Relaxed crystal structures

UTiC2 (R-3m), no spin, relaxed in r2SCAN:
{"group": "R-3m", "cell": {"a": 3.228, "c": 16.532}, "sites": [["U", "3a", 0, 0, 0], ["Ti", "3b", 0, 0, 0.5], ["C", "6c", 0, 0, 0.2416]]}

ThZrC2 (R-3m), no spin, relaxed in r2SCAN:
{"group": "R-3m", "cell": {"a": 3.547, "c": 17.709}, "sites": [["Th", "3a", 0, 0, 0], ["Zr", "3b", 0, 0, 0.5], ["C", "6c", 0, 0, 0.2417]]}
